Relaxed crystal structures

LaMgCu (P-62m), relaxed in r2SCAN:
{"group": "P-62m", "cell": {"a": 7.801, "c": 4.08}, "sites": [["La", "3f", 0.42, 0, 0], ["Cu", "1a", 0, 0, 0], ["Cu", "2d", "1/3", "2/3", 0.5], ["Mg", "3g", 0.7682, 0, 0.5]]}

LaMgPb (P-62m), relaxed in r2SCAN:
{"group": "P-62m", "cell": {"a": 8.053, "c": 4.729}, "sites": [["La", "3f", 0.4068, 0, 0], ["Pb", "1a", 0, 0, 0], ["Pb", "2d", "1/3", "2/3", 0.5], ["Mg", "3g", 0.7589, 0, 0.5]]}

LaCdTl (P-62m), relaxed in r2SCAN:
{"group": "P-62m", "cell": {"a": 7.853, "c": 4.769}, "sites": [["La", "3f", 0.422, 0, 0], ["Tl", "1a", 0, 0, 0], ["Tl", "2d", "1/3", "2/3", 0.5], ["Cd", "3g", 0.7534, 0, 0.5]]}

LaMgZn (P-62m), relaxed in PBEsol:
{"group": "P-62m", "cell": {"a": 7.35, "c": 4.657}, "sites": [["La", "3f", 0.4211, 0, 0], ["Zn", "1a", 0, 0, 0], ["Zn", "2d", "1/3", "2/3", 0.5], ["Mg", "3g", 0.7615, 0, 0.5]]}

La3PdAl3Ge2 (P-62m), relaxed in r2SCAN:
{"group": "P-62m", "cell": {"a": 7.316, "c": 4.437}, "sites": [["La", "3f", 0.4126, 0, 0], ["Pd", "1a", 0, 0, 0], ["Ge", "2d", "1/3", "2/3", 0.5], ["Al", "3g", 0.7788, 0, 0.5]]}

La3CuAl3Ge2 (P-62m), relaxed in PBEsol:
{"group": "P-62m", "cell": {"a": 7.231, "c": 4.34}, "sites": [["La", "3f", 0.4043, 0, 0], ["Cu", "1a", 0, 0, 0], ["Ge", "2d", "1/3", "2/3", 0.5], ["Al", "3g", 0.7751, 0, 0.5]]}

La3PdIn5 (P-62m), relaxed in r2SCAN:
{"group": "P-62m", "cell": {"a": 7.712, "c": 4.72}, "sites": [["La", "3f", 0.3975, 0, 0], ["Pd", "1a", 0, 0, 0], ["In", "2d", "1/3", "2/3", 0.5], ["In", "3g", 0.7651, 0, 0.5]]}

La3CuIn5 (P-62m), relaxed in PBEsol:
{"group": "P-62m", "cell": {"a": 7.692, "c": 4.553}, "sites": [["La", "3f", 0.3941, 0, 0], ["Cu", "1a", 0, 0, 0], ["In", "2d", "1/3", "2/3", 0.5], ["In", "3g", 0.7652, 0, 0.5]]}

La3RhIn5 (P-62m), relaxed in PBEsol:
{"group": "P-62m", "cell": {"a": 7.557, "c": 4.688}, "sites": [["La", "3f", 0.3888, 0, 0], ["Rh", "1a", 0, 0, 0], ["In", "2d", "1/3", "2/3", 0.5], ["In", "3g", 0.7668, 0, 0.5]]}

La3PtIn5 (P-62m), relaxed in r2SCAN:
{"group": "P-62m", "cell": {"a": 7.739, "c": 4.673}, "sites": [["La", "3f", 0.394, 0, 0], ["Pt", "1a", 0, 0, 0], ["In", "2d", "1/3", "2/3", 0.5], ["In", "3g", 0.7645, 0, 0.5]]}
